Relaxed structures from a DFT study of an adlayer of CO on Mo/N-terminated β-Mo2N(001)

They can include metastable forms and reference structures, such as a clean host or a free molecule. Learned potentials proposed many of the starting structures, and made any amorphous part.

A slab (C6Mo72N36O6), relaxed in rev-vdW-DF2 with the first 72 atoms held:
120
Lattice="12.0037 0 0 -3.0009 9.0027 0 0 0 27.5" pbc="T T F"
Mo 1.511 1.5 6
Mo 7.512 1.5 6
Mo -1.49 4.501 6
Mo 4.511 4.501 6
Mo 1.51 7.502 6
Mo 7.512 7.502 6
N 0.01 0 6.094
N 6.012 0 6.094
N 3.011 3.001 6.094
N 9.013 3.001 6.094
N 0.01 6.002 6.094
N 6.012 6.002 6.094
Mo 4.511 1.5 6.189
Mo 10.513 1.5 6.189
Mo 1.511 4.501 6.189
Mo 7.512 4.501 6.189
Mo -1.49 7.502 6.189
Mo 4.511 7.502 6.189
Mo 3.011 0 7.997
Mo 9.013 0 7.997
Mo 0.01 3.001 7.997
Mo 6.012 3.001 7.997
Mo 3.011 6.002 7.997
Mo 9.013 6.002 7.997
N 1.511 1.5 8.091
N 7.512 1.5 8.091
N -1.49 4.501 8.091
N 4.511 4.501 8.091
N 1.51 7.502 8.091
N 7.512 7.502 8.091
Mo 0.01 0 8.185
Mo 6.012 0 8.185
Mo 3.011 3.001 8.185
Mo 9.013 3.001 8.185
Mo 0.01 6.002 8.185
Mo 6.012 6.002 8.185
Mo 4.511 1.5 9.993
Mo 10.513 1.5 9.993
Mo 1.511 4.501 9.993
Mo 7.512 4.501 9.993
Mo -1.49 7.502 9.993
Mo 4.511 7.502 9.993
N 3.011 0 10.088
N 9.013 0 10.088
N 0.01 3.001 10.088
N 6.012 3.001 10.088
N 3.011 6.002 10.088
N 9.013 6.002 10.088
Mo 1.511 1.5 10.182
Mo 7.512 1.5 10.182
Mo -1.49 4.501 10.182
Mo 4.511 4.501 10.182
Mo 1.51 7.502 10.182
Mo 7.512 7.502 10.182
Mo 0.01 0 11.99
Mo 6.012 0 11.99
Mo 3.011 3.001 11.99
Mo 9.013 3.001 11.99
Mo 0.01 6.002 11.99
Mo 6.012 6.002 11.99
N 4.511 1.5 12.084
N 10.513 1.5 12.084
N 1.511 4.501 12.084
N 7.512 4.501 12.084
N -1.49 7.502 12.084
N 4.511 7.502 12.084
Mo 3.011 0 12.178
Mo 9.013 0 12.178
Mo 0.01 3.001 12.178
Mo 6.012 3.001 12.178
Mo 3.011 6.002 12.178
Mo 9.013 6.002 12.178
N 9.035 2.985 14.035
N -0.01 6.007 14.042
Mo 10.465 1.42 14.148
Mo 4.496 1.462 14.144
Mo 7.522 1.502 14.122
N 3.015 2.989 14.055
Mo 4.514 4.483 14.147
N 6.021 5.959 14.091
N -2.973 8.97 14.101
N 3.044 8.972 14.056
Mo 1.516 1.497 14.182
Mo 7.495 4.419 14.223
Mo 1.464 4.467 14.171
Mo 10.484 4.519 14.227
Mo 4.46 7.412 14.201
Mo 1.55 7.454 14.19
Mo 7.505 7.473 14.232
Mo -1.559 7.433 14.269
Mo 3.13 0.116 16.103
Mo 5.926 0.196 16.076
Mo 9.136 0.161 16.107
Mo -0.085 0.274 16.149
Mo 3.041 2.995 16.08
Mo 9.146 3.01 16.116
Mo 0.294 5.927 16.115
Mo 6.19 6.08 16.143
N 7.543 1.515 16.225
Mo 5.857 2.89 16.166
Mo 0.058 3.075 16.152
N 4.546 4.511 16.225
Mo 2.926 5.913 16.204
Mo 8.869 5.985 16.214
N 1.547 1.508 16.304
N -1.441 4.607 16.326
N 1.595 7.576 16.3
N 7.588 7.652 16.343
C 4.587 7.627 16.355
C -1.478 7.557 16.45
C 7.496 4.242 16.716
C 10.543 1.643 17.027
C 1.54 4.349 17.025
C 4.436 1.489 17.125
O 4.52 6.878 17.463
O -1.995 7.17 17.585
O 7.387 5.2 17.657
O 1.53 5.317 17.924
O 3.894 0.919 18.132
O 10.047 2.227 18.063

A slab (C6Mo72N36O6), relaxed in rev-vdW-DF2 with the first 72 atoms held:
120
Lattice="12.0037 0 0 -3.0009 9.0027 0 0 0 27.5" pbc="T T F"
Mo 1.511 1.5 6
Mo 7.512 1.5 6
Mo -1.49 4.501 6
Mo 4.511 4.501 6
Mo 1.51 7.502 6
Mo 7.512 7.502 6
N 0.01 0 6.094
N 6.012 0 6.094
N 3.011 3.001 6.094
N 9.013 3.001 6.094
N 0.01 6.002 6.094
N 6.012 6.002 6.094
Mo 4.511 1.5 6.189
Mo 10.513 1.5 6.189
Mo 1.511 4.501 6.189
Mo 7.512 4.501 6.189
Mo -1.49 7.502 6.189
Mo 4.511 7.502 6.189
Mo 3.011 0 7.997
Mo 9.013 0 7.997
Mo 0.01 3.001 7.997
Mo 6.012 3.001 7.997
Mo 3.011 6.002 7.997
Mo 9.013 6.002 7.997
N 1.511 1.5 8.091
N 7.512 1.5 8.091
N -1.49 4.501 8.091
N 4.511 4.501 8.091
N 1.51 7.502 8.091
N 7.512 7.502 8.091
Mo 0.01 0 8.185
Mo 6.012 0 8.185
Mo 3.011 3.001 8.185
Mo 9.013 3.001 8.185
Mo 0.01 6.002 8.185
Mo 6.012 6.002 8.185
Mo 4.511 1.5 9.993
Mo 10.513 1.5 9.993
Mo 1.511 4.501 9.993
Mo 7.512 4.501 9.993
Mo -1.49 7.502 9.993
Mo 4.511 7.502 9.993
N 3.011 0 10.088
N 9.013 0 10.088
N 0.01 3.001 10.088
N 6.012 3.001 10.088
N 3.011 6.002 10.088
N 9.013 6.002 10.088
Mo 1.511 1.5 10.182
Mo 7.512 1.5 10.182
Mo -1.49 4.501 10.182
Mo 4.511 4.501 10.182
Mo 1.51 7.502 10.182
Mo 7.512 7.502 10.182
Mo 0.01 0 11.99
Mo 6.012 0 11.99
Mo 3.011 3.001 11.99
Mo 9.013 3.001 11.99
Mo 0.01 6.002 11.99
Mo 6.012 6.002 11.99
N 4.511 1.5 12.084
N 10.513 1.5 12.084
N 1.511 4.501 12.084
N 7.512 4.501 12.084
N -1.49 7.502 12.084
N 4.511 7.502 12.084
Mo 3.011 0 12.179
Mo 9.013 0 12.179
Mo 0.01 3.001 12.179
Mo 6.012 3.001 12.179
Mo 3.011 6.002 12.179
Mo 9.013 6.002 12.179
Mo 7.508 1.49 13.906
Mo 4.481 4.525 13.987
N 6 0.011 14.09
N 2.976 3.022 14.062
N 9.004 2.98 14.069
N -0.007 6.018 14.096
N 5.989 5.985 14.087
N -2.987 8.978 14.086
Mo 4.422 1.444 14.164
Mo 1.513 1.533 14.208
Mo 10.485 1.47 14.157
Mo 1.506 4.53 14.187
Mo 7.499 4.476 14.188
Mo 10.47 4.494 14.227
Mo -1.546 7.446 14.21
Mo 4.497 7.47 14.239
Mo 1.502 7.547 14.262
Mo 7.497 7.458 14.252
N 7.51 1.506 15.927
Mo 6.079 3.016 16.01
N 4.56 4.496 16.017
Mo 8.973 0.065 16.064
Mo 11.912 0.266 16.091
Mo 3.057 2.862 16.087
Mo 8.995 3.14 16.1
Mo 0.245 5.863 16.128
Mo 3.058 5.936 16.133
Mo 6.214 6.067 16.143
Mo 3.035 8.875 16.12
Mo 3.067 0.076 16.155
Mo 0.036 3.067 16.195
Mo 8.911 5.987 16.212
N -1.469 4.608 16.335
N 1.506 1.503 16.376
C -1.46 7.549 16.414
N 1.488 7.494 16.448
N 7.597 7.641 16.375
C 4.545 1.516 16.822
C 10.498 1.618 16.816
C 4.547 7.627 16.816
C 7.465 4.301 16.979
C 1.376 4.343 17.08
O 4.68 6.632 17.649
O -1.879 7.104 17.577
O 5.488 1.4 17.725
O 9.542 1.642 17.728
O 2.507 4.316 17.729
O 7.442 5.291 17.831

A slab (C6Mo72N36O6), relaxed in rev-vdW-DF2 with the first 72 atoms held:
120
Lattice="12.0037 0 0 -3.0009 9.0027 0 0 0 27.5" pbc="T T F"
Mo 1.511 1.5 6
Mo 7.512 1.5 6
Mo -1.49 4.501 6
Mo 4.511 4.501 6
Mo 1.51 7.502 6
Mo 7.512 7.502 6
N 0.01 0 6.094
N 6.012 0 6.094
N 3.011 3.001 6.094
N 9.013 3.001 6.094
N 0.01 6.002 6.094
N 6.012 6.002 6.094
Mo 4.511 1.5 6.189
Mo 10.513 1.5 6.189
Mo 1.511 4.501 6.189
Mo 7.512 4.501 6.189
Mo -1.49 7.502 6.189
Mo 4.511 7.502 6.189
Mo 3.011 0 7.997
Mo 9.013 0 7.997
Mo 0.01 3.001 7.997
Mo 6.012 3.001 7.997
Mo 3.011 6.002 7.997
Mo 9.013 6.002 7.997
N 1.511 1.5 8.091
N 7.512 1.5 8.091
N -1.49 4.501 8.091
N 4.511 4.501 8.091
N 1.51 7.502 8.091
N 7.512 7.502 8.091
Mo 0.01 0 8.185
Mo 6.012 0 8.185
Mo 3.011 3.001 8.185
Mo 9.013 3.001 8.185
Mo 0.01 6.002 8.185
Mo 6.012 6.002 8.185
Mo 4.511 1.5 9.993
Mo 10.513 1.5 9.993
Mo 1.511 4.501 9.993
Mo 7.512 4.501 9.993
Mo -1.49 7.502 9.993
Mo 4.511 7.502 9.993
N 3.011 0 10.088
N 9.013 0 10.088
N 0.01 3.001 10.088
N 6.012 3.001 10.088
N 3.011 6.002 10.088
N 9.013 6.002 10.088
Mo 1.511 1.5 10.182
Mo 7.512 1.5 10.182
Mo -1.49 4.501 10.182
Mo 4.511 4.501 10.182
Mo 1.51 7.502 10.182
Mo 7.512 7.502 10.182
Mo 0.01 0 11.99
Mo 6.012 0 11.99
Mo 3.011 3.001 11.99
Mo 9.013 3.001 11.99
Mo 0.01 6.002 11.99
Mo 6.012 6.002 11.99
N 4.511 1.5 12.084
N 10.513 1.5 12.084
N 1.511 4.501 12.084
N 7.512 4.501 12.084
N -1.49 7.502 12.084
N 4.511 7.502 12.084
Mo 3.011 0 12.179
Mo 9.013 0 12.179
Mo 0.01 3.001 12.179
Mo 6.012 3.001 12.179
Mo 3.011 6.002 12.179
Mo 9.013 6.002 12.179
N 0.003 5.976 14.032
N 6.004 5.975 14.032
Mo 4.463 1.442 14.141
Mo 10.466 1.442 14.141
Mo 1.505 1.5 14.137
Mo 7.507 1.5 14.138
N 3.024 2.991 14.091
N 9.026 2.992 14.091
N -2.96 8.961 14.057
N 3.043 8.962 14.057
Mo 1.474 4.447 14.189
Mo 7.476 4.447 14.188
Mo 4.49 4.507 14.248
Mo 10.492 4.507 14.248
Mo -1.506 7.415 14.241
Mo 4.496 7.415 14.241
Mo 1.525 7.489 14.156
Mo 7.526 7.488 14.156
Mo 3.115 0.13 16.103
Mo 9.116 0.13 16.103
Mo 5.9 0.234 16.068
Mo 11.902 0.235 16.068
Mo 3.125 3.017 16.124
Mo 9.127 3.016 16.123
Mo 0.257 5.934 16.092
Mo 6.259 5.934 16.092
N 1.53 1.495 16.239
N 7.532 1.496 16.24
Mo -0.077 2.971 16.192
Mo 5.925 2.971 16.192
Mo 2.925 5.958 16.183
Mo 8.926 5.959 16.183
N 1.567 7.592 16.249
N 7.569 7.592 16.249
N -1.45 4.583 16.367
N 4.552 4.583 16.367
C -1.461 7.529 16.439
C 4.542 7.529 16.44
C 1.489 4.185 16.998
C 7.491 4.185 16.997
C 4.439 1.502 17.114
C 10.441 1.502 17.114
O -1.975 7.161 17.577
O 4.025 7.161 17.578
O 1.487 5.296 17.733
O 7.489 5.295 17.733
O 3.963 0.929 18.152
O 9.965 0.927 18.152

A slab (C6Mo72N36O6), relaxed in rev-vdW-DF2 with the first 72 atoms held:
120
Lattice="12.0037 0 0 -3.0009 9.0027 0 0 0 27.5" pbc="T T F"
Mo 1.511 1.5 6
Mo 7.512 1.5 6
Mo -1.49 4.501 6
Mo 4.511 4.501 6
Mo 1.51 7.502 6
Mo 7.512 7.502 6
N 0.01 0 6.094
N 6.012 0 6.094
N 3.011 3.001 6.094
N 9.013 3.001 6.094
N 0.01 6.002 6.094
N 6.012 6.002 6.094
Mo 4.511 1.5 6.189
Mo 10.513 1.5 6.189
Mo 1.511 4.501 6.189
Mo 7.512 4.501 6.189
Mo -1.49 7.502 6.189
Mo 4.511 7.502 6.189
Mo 3.011 0 7.997
Mo 9.013 0 7.997
Mo 0.01 3.001 7.997
Mo 6.012 3.001 7.997
Mo 3.011 6.002 7.997
Mo 9.013 6.002 7.997
N 1.511 1.5 8.091
N 7.512 1.5 8.091
N -1.49 4.501 8.091
N 4.511 4.501 8.091
N 1.51 7.502 8.091
N 7.512 7.502 8.091
Mo 0.01 0 8.185
Mo 6.012 0 8.185
Mo 3.011 3.001 8.185
Mo 9.013 3.001 8.185
Mo 0.01 6.002 8.185
Mo 6.012 6.002 8.185
Mo 4.511 1.5 9.993
Mo 10.513 1.5 9.993
Mo 1.511 4.501 9.993
Mo 7.512 4.501 9.993
Mo -1.49 7.502 9.993
Mo 4.511 7.502 9.993
N 3.011 0 10.088
N 9.013 0 10.088
N 0.01 3.001 10.088
N 6.012 3.001 10.088
N 3.011 6.002 10.088
N 9.013 6.002 10.088
Mo 1.511 1.5 10.182
Mo 7.512 1.5 10.182
Mo -1.49 4.501 10.182
Mo 4.511 4.501 10.182
Mo 1.51 7.502 10.182
Mo 7.512 7.502 10.182
Mo 0.01 0 11.99
Mo 6.012 0 11.99
Mo 3.011 3.001 11.99
Mo 9.013 3.001 11.99
Mo 0.01 6.002 11.99
Mo 6.012 6.002 11.99
N 4.511 1.5 12.084
N 10.513 1.5 12.084
N 1.511 4.501 12.084
N 7.512 4.501 12.084
N -1.49 7.502 12.084
N 4.511 7.502 12.084
Mo 3.011 0 12.179
Mo 9.013 0 12.179
Mo 0.01 3.001 12.179
Mo 6.012 3.001 12.179
Mo 3.011 6.002 12.179
Mo 9.013 6.002 12.179
Mo 7.509 1.47 13.987
N 2.978 3.012 14.046
Mo 4.479 4.526 13.998
Mo 4.42 1.441 14.145
N 9.015 2.979 14.056
N -0.008 6.016 14.092
N 6.002 5.969 14.099
N -2.987 8.979 14.084
N 2.993 8.986 14.058
Mo 10.47 1.446 14.151
Mo 1.515 1.523 14.201
Mo 1.509 4.525 14.191
Mo 7.56 4.498 14.208
Mo 10.465 4.512 14.231
Mo -1.525 7.476 14.23
Mo 1.509 7.524 14.243
Mo 4.526 7.472 14.236
Mo 7.494 7.47 14.256
N 7.485 1.512 16.039
Mo 5.943 2.908 16.029
N 4.57 4.488 16.039
Mo 9.035 0.178 16.088
Mo 11.902 0.279 16.1
Mo 3.082 2.898 16.062
Mo 9.061 3.081 16.095
Mo 0.246 5.859 16.118
Mo 2.951 8.977 16.075
Mo 3.187 0.147 16.227
Mo 0.017 3.038 16.196
Mo 3.07 5.94 16.158
Mo 8.883 6.013 16.229
Mo 6.233 6.076 16.15
N 1.541 1.504 16.341
N -1.489 4.627 16.338
N 1.5 7.488 16.414
C -1.437 7.573 16.355
N 7.587 7.676 16.387
C 4.518 7.612 16.596
C 7.495 4.287 16.804
C 10.55 1.65 16.95
C 1.371 4.333 17.049
C 4.639 1.577 17.1
O -1.818 7.203 17.549
O 4.67 6.704 17.563
O 2.492 4.308 17.718
O 7.434 5.237 17.735
O 9.567 1.655 17.827
O 5.308 2.098 18.059

A slab (C10Mo72N36O10), relaxed in rev-vdW-DF2 with the first 72 atoms held:
128
Lattice="12.0037 0 0 -3.0009 9.0027 0 0 0 27.5" pbc="T T F"
Mo 1.511 1.5 6
Mo 7.512 1.5 6
Mo -1.49 4.501 6
Mo 4.511 4.501 6
Mo 1.51 7.502 6
Mo 7.512 7.502 6
N 0.01 0 6.094
N 6.012 0 6.094
N 3.011 3.001 6.094
N 9.013 3.001 6.094
N 0.01 6.002 6.094
N 6.012 6.002 6.094
Mo 4.511 1.5 6.189
Mo 10.513 1.5 6.189
Mo 1.511 4.501 6.189
Mo 7.512 4.501 6.189
Mo -1.49 7.502 6.189
Mo 4.511 7.502 6.189
Mo 3.011 0 7.997
Mo 9.013 0 7.997
Mo 0.01 3.001 7.997
Mo 6.012 3.001 7.997
Mo 3.011 6.002 7.997
Mo 9.013 6.002 7.997
N 1.511 1.5 8.091
N 7.512 1.5 8.091
N -1.49 4.501 8.091
N 4.511 4.501 8.091
N 1.51 7.502 8.091
N 7.512 7.502 8.091
Mo 0.01 0 8.185
Mo 6.012 0 8.185
Mo 3.011 3.001 8.185
Mo 9.013 3.001 8.185
Mo 0.01 6.002 8.185
Mo 6.012 6.002 8.185
Mo 4.511 1.5 9.993
Mo 10.513 1.5 9.993
Mo 1.511 4.501 9.993
Mo 7.512 4.501 9.993
Mo -1.49 7.502 9.993
Mo 4.511 7.502 9.993
N 3.011 0 10.088
N 9.013 0 10.088
N 0.01 3.001 10.088
N 6.012 3.001 10.088
N 3.011 6.002 10.088
N 9.013 6.002 10.088
Mo 1.511 1.5 10.182
Mo 7.512 1.5 10.182
Mo -1.49 4.501 10.182
Mo 4.511 4.501 10.182
Mo 1.51 7.502 10.182
Mo 7.512 7.502 10.182
Mo 0.01 0 11.99
Mo 6.012 0 11.99
Mo 3.011 3.001 11.99
Mo 9.013 3.001 11.99
Mo 0.01 6.002 11.99
Mo 6.012 6.002 11.99
N 4.511 1.5 12.084
N 10.513 1.5 12.084
N 1.511 4.501 12.084
N 7.512 4.501 12.084
N -1.49 7.502 12.084
N 4.511 7.502 12.084
Mo 3.011 0 12.178
Mo 9.013 0 12.178
Mo 0.01 3.001 12.178
Mo 6.012 3.001 12.178
Mo 3.011 6.002 12.178
Mo 9.013 6.002 12.178
Mo 7.484 7.555 13.939
N 6.018 0.006 14.03
Mo 1.535 1.495 14.01
N 3.019 3.036 14.003
N 9.015 3.013 14.009
N 0.035 5.993 14.034
N 0.021 0.004 14.122
Mo 7.532 1.489 14.112
N 6.029 6.011 14.059
Mo 1.48 7.575 14.122
Mo 4.464 1.494 14.213
Mo 10.486 1.466 14.232
Mo 1.453 4.445 14.208
Mo 7.49 4.444 14.204
Mo -1.492 4.482 14.166
Mo 4.5 4.513 14.171
Mo -1.435 7.569 14.182
Mo 4.557 7.553 14.217
Mo 0.04 2.983 16.023
Mo 6.048 2.988 16.046
N 7.491 7.522 15.973
Mo -0.036 8.989 15.991
Mo 6.052 8.991 15.992
N 1.49 1.485 16.086
Mo 9.069 2.94 16.132
Mo 3.053 2.967 16.116
Mo 6.002 5.894 16.066
Mo -0.132 6.036 16.081
Mo 2.911 5.987 16.149
Mo 8.921 5.989 16.067
N 7.513 1.482 16.185
N 10.484 4.486 16.244
N 1.406 7.496 16.191
Mo 3.024 8.918 16.166
N 4.484 4.477 16.26
Mo -2.894 8.87 16.357
C 4.436 7.431 16.743
C -1.505 7.473 17.08
O 5.359 7.326 17.667
C 0.187 3.288 18.045
C 8.391 5.701 17.991
O -0.808 6.996 18.027
C 3.136 2.494 18.122
C 6.141 3.264 18.065
C 2.62 5.696 18.116
C 5.785 0.146 18.19
C 9.197 2.56 18.157
C 11.794 0.12 18.313
O 8.168 5.612 19.123
O 3.144 2.161 19.225
O 6.147 3.445 19.203
O 0.225 3.482 19.178
O 5.665 0.234 19.329
O 9.224 2.301 19.277
O 2.493 5.57 19.257
O 11.634 0.235 19.454

A slab (C10Mo72N36O10), relaxed in rev-vdW-DF2 with the first 72 atoms held:
128
Lattice="12.0037 0 0 -3.0009 9.0027 0 0 0 27.5" pbc="T T F"
Mo 1.511 1.5 6
Mo 7.512 1.5 6
Mo -1.49 4.501 6
Mo 4.511 4.501 6
Mo 1.51 7.502 6
Mo 7.512 7.502 6
N 0.01 0 6.094
N 6.012 0 6.094
N 3.011 3.001 6.094
N 9.013 3.001 6.094
N 0.01 6.002 6.094
N 6.012 6.002 6.094
Mo 4.511 1.5 6.189
Mo 10.513 1.5 6.189
Mo 1.511 4.501 6.189
Mo 7.512 4.501 6.189
Mo -1.49 7.502 6.189
Mo 4.511 7.502 6.189
Mo 3.011 0 7.997
Mo 9.013 0 7.997
Mo 0.01 3.001 7.997
Mo 6.012 3.001 7.997
Mo 3.011 6.002 7.997
Mo 9.013 6.002 7.997
N 1.511 1.5 8.091
N 7.512 1.5 8.091
N -1.49 4.501 8.091
N 4.511 4.501 8.091
N 1.51 7.502 8.091
N 7.512 7.502 8.091
Mo 0.01 0 8.185
Mo 6.012 0 8.185
Mo 3.011 3.001 8.185
Mo 9.013 3.001 8.185
Mo 0.01 6.002 8.185
Mo 6.012 6.002 8.185
Mo 4.511 1.5 9.993
Mo 10.513 1.5 9.993
Mo 1.511 4.501 9.993
Mo 7.512 4.501 9.993
Mo -1.49 7.502 9.993
Mo 4.511 7.502 9.993
N 3.011 0 10.088
N 9.013 0 10.088
N 0.01 3.001 10.088
N 6.012 3.001 10.088
N 3.011 6.002 10.088
N 9.013 6.002 10.088
Mo 1.511 1.5 10.182
Mo 7.512 1.5 10.182
Mo -1.49 4.501 10.182
Mo 4.511 4.501 10.182
Mo 1.51 7.502 10.182
Mo 7.512 7.502 10.182
Mo 0.01 0 11.99
Mo 6.012 0 11.99
Mo 3.011 3.001 11.99
Mo 9.013 3.001 11.99
Mo 0.01 6.002 11.99
Mo 6.012 6.002 11.99
N 4.511 1.5 12.084
N 10.513 1.5 12.084
N 1.511 4.501 12.084
N 7.512 4.501 12.084
N -1.49 7.502 12.084
N 4.511 7.502 12.084
Mo 3.011 0 12.178
Mo 9.013 0 12.178
Mo 0.01 3.001 12.178
Mo 6.012 3.001 12.178
Mo 3.011 6.002 12.178
Mo 9.013 6.002 12.178
N 3.005 3.002 14.007
N 9.007 3.002 14.007
N 0.01 6.002 14.046
N 6.012 6.002 14.046
N -2.985 9.001 14.007
N 3.017 9.001 14.007
Mo 1.51 1.5 14.07
Mo 7.512 1.501 14.07
Mo 4.488 4.478 14.135
Mo 10.49 4.478 14.135
Mo 1.534 7.526 14.137
Mo 7.535 7.526 14.137
Mo 1.529 4.498 14.233
Mo 7.53 4.499 14.233
Mo -1.507 7.506 14.233
Mo 4.495 7.506 14.233
Mo 4.511 1.5 14.257
Mo 10.513 1.5 14.257
Mo 0.011 6.001 16.02
Mo 3.015 6.005 16.042
Mo 6.013 6.001 16.02
Mo 9.017 6.005 16.042
Mo 5.94 0.031 16.131
Mo 11.941 0.031 16.131
N 1.51 1.5 16.139
N 7.513 1.5 16.139
Mo 3.083 2.97 16.131
Mo 9.085 2.97 16.131
Mo 0.085 3.052 16.057
Mo 6.087 3.052 16.057
Mo -0.062 8.954 16.057
Mo 5.94 8.954 16.057
N -1.478 4.532 16.207
N 4.523 4.532 16.207
N 1.498 7.469 16.212
N 7.5 7.469 16.212
C 0.334 3.496 18.031
C 6.336 3.497 18.031
C -0.304 8.528 18.036
C 5.698 8.528 18.036
C 3.048 6.015 18.092
C 9.052 6.015 18.092
C 5.737 0.299 18.163
C 11.739 0.299 18.163
C 3.29 2.713 18.163
C 9.292 2.713 18.163
O 0.419 3.765 19.153
O 6.421 3.765 19.153
O 3.073 6.016 19.243
O 9.078 6.016 19.243
O -0.386 8.271 19.16
O 5.615 8.272 19.161
O 5.638 0.456 19.299
O 11.639 0.456 19.299
O 3.395 2.565 19.3
O 9.396 2.565 19.3

A slab (C10Mo72N36O10), relaxed in rev-vdW-DF2 with the first 72 atoms held:
128
Lattice="12.0037 0 0 -3.0009 9.0027 0 0 0 27.5" pbc="T T F"
Mo 1.511 1.5 6
Mo 7.512 1.5 6
Mo -1.49 4.501 6
Mo 4.511 4.501 6
Mo 1.51 7.502 6
Mo 7.512 7.502 6
N 0.01 0 6.094
N 6.012 0 6.094
N 3.011 3.001 6.094
N 9.013 3.001 6.094
N 0.01 6.002 6.094
N 6.012 6.002 6.094
Mo 4.511 1.5 6.189
Mo 10.513 1.5 6.189
Mo 1.511 4.501 6.189
Mo 7.512 4.501 6.189
Mo -1.49 7.502 6.189
Mo 4.511 7.502 6.189
Mo 3.011 0 7.997
Mo 9.013 0 7.997
Mo 0.01 3.001 7.997
Mo 6.012 3.001 7.997
Mo 3.011 6.002 7.997
Mo 9.013 6.002 7.997
N 1.511 1.5 8.091
N 7.512 1.5 8.091
N -1.49 4.501 8.091
N 4.511 4.501 8.091
N 1.51 7.502 8.091
N 7.512 7.502 8.091
Mo 0.01 0 8.185
Mo 6.012 0 8.185
Mo 3.011 3.001 8.185
Mo 9.013 3.001 8.185
Mo 0.01 6.002 8.185
Mo 6.012 6.002 8.185
Mo 4.511 1.5 9.993
Mo 10.513 1.5 9.993
Mo 1.511 4.501 9.993
Mo 7.512 4.501 9.993
Mo -1.49 7.502 9.993
Mo 4.511 7.502 9.993
N 3.011 0 10.088
N 9.013 0 10.088
N 0.01 3.001 10.088
N 6.012 3.001 10.088
N 3.011 6.002 10.088
N 9.013 6.002 10.088
Mo 1.511 1.5 10.182
Mo 7.512 1.5 10.182
Mo -1.49 4.501 10.182
Mo 4.511 4.501 10.182
Mo 1.51 7.502 10.182
Mo 7.512 7.502 10.182
Mo 0.01 0 11.99
Mo 6.012 0 11.99
Mo 3.011 3.001 11.99
Mo 9.013 3.001 11.99
Mo 0.01 6.002 11.99
Mo 6.012 6.002 11.99
N 4.511 1.5 12.084
N 10.513 1.5 12.084
N 1.511 4.501 12.084
N 7.512 4.501 12.084
N -1.49 7.502 12.084
N 4.511 7.502 12.084
Mo 3.011 0 12.178
Mo 9.013 0 12.178
Mo 0.01 3.001 12.178
Mo 6.012 3.001 12.178
Mo 3.011 6.002 12.178
Mo 9.013 6.002 12.178
N 0.026 -0.001 14.031
N 3.015 3.016 14.016
N 9.016 3.016 14.017
Mo 1.479 7.571 14.019
Mo 7.481 7.571 14.021
N 3.027 9.002 14.031
Mo 1.516 1.484 14.126
Mo 7.518 1.483 14.126
N 0.028 5.999 14.052
N 6.03 5.999 14.051
Mo 4.459 1.484 14.228
Mo 10.46 1.484 14.228
Mo 1.476 4.433 14.198
Mo 7.477 4.433 14.198
Mo 4.5 4.503 14.17
Mo 10.501 4.504 14.171
Mo -1.42 7.564 14.212
Mo 4.583 7.564 14.212
Mo 3.044 0.005 16.008
Mo 9.045 0.006 16.01
Mo 6.054 3.004 16.05
Mo 0.052 3.003 16.05
Mo 3.078 2.957 16.144
Mo 9.079 2.957 16.144
Mo -0.001 5.918 16.063
Mo 6 5.92 16.064
Mo 2.923 5.998 16.121
Mo 8.925 5.999 16.122
N 1.457 7.511 16.057
N 7.458 7.51 16.06
N 1.529 1.508 16.204
N 7.531 1.509 16.204
Mo -2.935 8.941 16.17
Mo 3.067 8.942 16.17
N 4.491 4.486 16.255
N 10.493 4.485 16.257
C -1.555 7.446 16.789
C 4.446 7.447 16.789
O -0.674 7.293 17.732
O 5.326 7.292 17.733
C 0.183 3.343 18.062
C 6.187 3.352 18.06
C 2.523 5.74 18.069
C 8.535 5.741 18.071
C 5.776 0.183 18.178
C 11.783 0.183 18.179
C 3.203 2.583 18.169
C 9.201 2.576 18.168
O 0.21 3.55 19.195
O 6.211 3.567 19.193
O 2.352 5.649 19.209
O 8.37 5.651 19.212
O 5.636 0.29 19.315
O 11.648 0.293 19.316
O 3.236 2.323 19.289
O 9.229 2.307 19.286
